Relaxed crystal structures

YRhIn (Pnma), relaxed in r2SCAN:
{"group": "Pnma", "cell": {"a": 7.031, "b": 4.264, "c": 8.454}, "sites": [["Y", "4c", 0.0379, 0.25, 0.177], ["Rh", "4c", 0.2488, 0.25, 0.8714], ["In", "4c", 0.1418, 0.25, 0.5606]]}

YPtIn (Pnma), no spin, relaxed in r2SCAN:
{"group": "Pnma", "cell": {"a": 7.028, "b": 4.519, "c": 8.234}, "sites": [["Y", "4c", 0.0291, 0.25, 0.1813], ["Pt", "4c", 0.2513, 0.25, 0.885], ["In", "4c", 0.1505, 0.25, 0.5637]]}

Y2In (Pnma), relaxed in PBE:
{"group": "Pnma", "cell": {"a": 6.767, "b": 5.192, "c": 9.83}, "sites": [["Y", "4c", 0.0345, 0.25, 0.2114], ["In", "4c", 0.2115, 0.25, 0.8911], ["Y", "4c", 0.1848, 0.25, 0.5683]]}

Lu2In (Pnma), relaxed in r2SCAN:
{"group": "Pnma", "cell": {"a": 6.584, "b": 4.984, "c": 9.609}, "sites": [["Lu", "4c", 0.0458, 0.25, 0.2101], ["In", "4c", 0.2054, 0.25, 0.8846], ["Lu", "4c", 0.1748, 0.25, 0.5623]]}

YScIn (Pnma), no spin, relaxed in r2SCAN:
{"group": "Pnma", "cell": {"a": 6.968, "b": 4.792, "c": 9.509}, "sites": [["Y", "4c", 0.0562, 0.25, 0.1906], ["In", "4c", 0.2268, 0.25, 0.869], ["Sc", "4c", 0.1476, 0.25, 0.5498]]}

ThIrIn (Pnma), relaxed in r2SCAN:
{"group": "Pnma", "cell": {"a": 7.211, "b": 4.44, "c": 8.521}, "sites": [["Th", "4c", 0.0366, 0.25, 0.178], ["Ir", "4c", 0.2363, 0.25, 0.8833], ["In", "4c", 0.135, 0.25, 0.5624]]}

LaIrIn (Pnma), relaxed in r2SCAN:
{"group": "Pnma", "cell": {"a": 7.318, "b": 4.422, "c": 8.589}, "sites": [["La", "4c", 0.039, 0.25, 0.178], ["Ir", "4c", 0.2549, 0.25, 0.8748], ["In", "4c", 0.1379, 0.25, 0.5614]]}

ThCoIn (Pnma), no spin, relaxed in r2SCAN:
{"group": "Pnma", "cell": {"a": 6.994, "b": 4.349, "c": 8.299}, "sites": [["Th", "4c", 0.0354, 0.25, 0.1723], ["Co", "4c", 0.2346, 0.25, 0.8835], ["In", "4c", 0.1344, 0.25, 0.5612]]}

ThPtIn (Pnma), relaxed in r2SCAN:
{"group": "Pnma", "cell": {"a": 7.417, "b": 4.401, "c": 8.65}, "sites": [["Th", "4c", 0.0329, 0.25, 0.1794], ["Pt", "4c", 0.2371, 0.25, 0.885], ["In", "4c", 0.1371, 0.25, 0.5629]]}

RhPtIn (Pnma), relaxed in PBE:
{"group": "Pnma", "cell": {"a": 5.628, "b": 4.214, "c": 8.384}, "sites": [["Pt", "4c", 0.0859, 0.25, 0.2423], ["In", "4c", 0.1586, 0.25, 0.9057], ["Rh", "4c", 0.1434, 0.25, 0.577]]}

ScIrIn (Pnma), no spin, relaxed in r2SCAN:
{"group": "Pnma", "cell": {"a": 6.612, "b": 4.236, "c": 8.298}, "sites": [["Sc", "4c", 0.0316, 0.25, 0.165], ["Ir", "4c", 0.2349, 0.25, 0.8751], ["In", "4c", 0.1467, 0.25, 0.5614]]}

ThOsIn (Pnma), relaxed in r2SCAN:
{"group": "Pnma", "cell": {"a": 7.236, "b": 4.21, "c": 8.863}, "sites": [["Th", "4c", 0.036, 0.25, 0.1812], ["Os", "4c", 0.2434, 0.25, 0.858], ["In", "4c", 0.1376, 0.25, 0.5538]]}

PaIrIn (Pnma), no spin, relaxed in r2SCAN:
{"group": "Pnma", "cell": {"a": 7.061, "b": 4.339, "c": 8.416}, "sites": [["Pa", "4c", 0.0268, 0.25, 0.1782], ["Ir", "4c", 0.2259, 0.25, 0.8929], ["In", "4c", 0.138, 0.25, 0.5674]]}

ThRhIn (Pnma), relaxed in r2SCAN:
{"group": "Pnma", "cell": {"a": 7.15, "b": 4.531, "c": 8.391}, "sites": [["Th", "4c", 0.0389, 0.25, 0.1756], ["Rh", "4c", 0.2321, 0.25, 0.8896], ["In", "4c", 0.1331, 0.25, 0.5638]]}
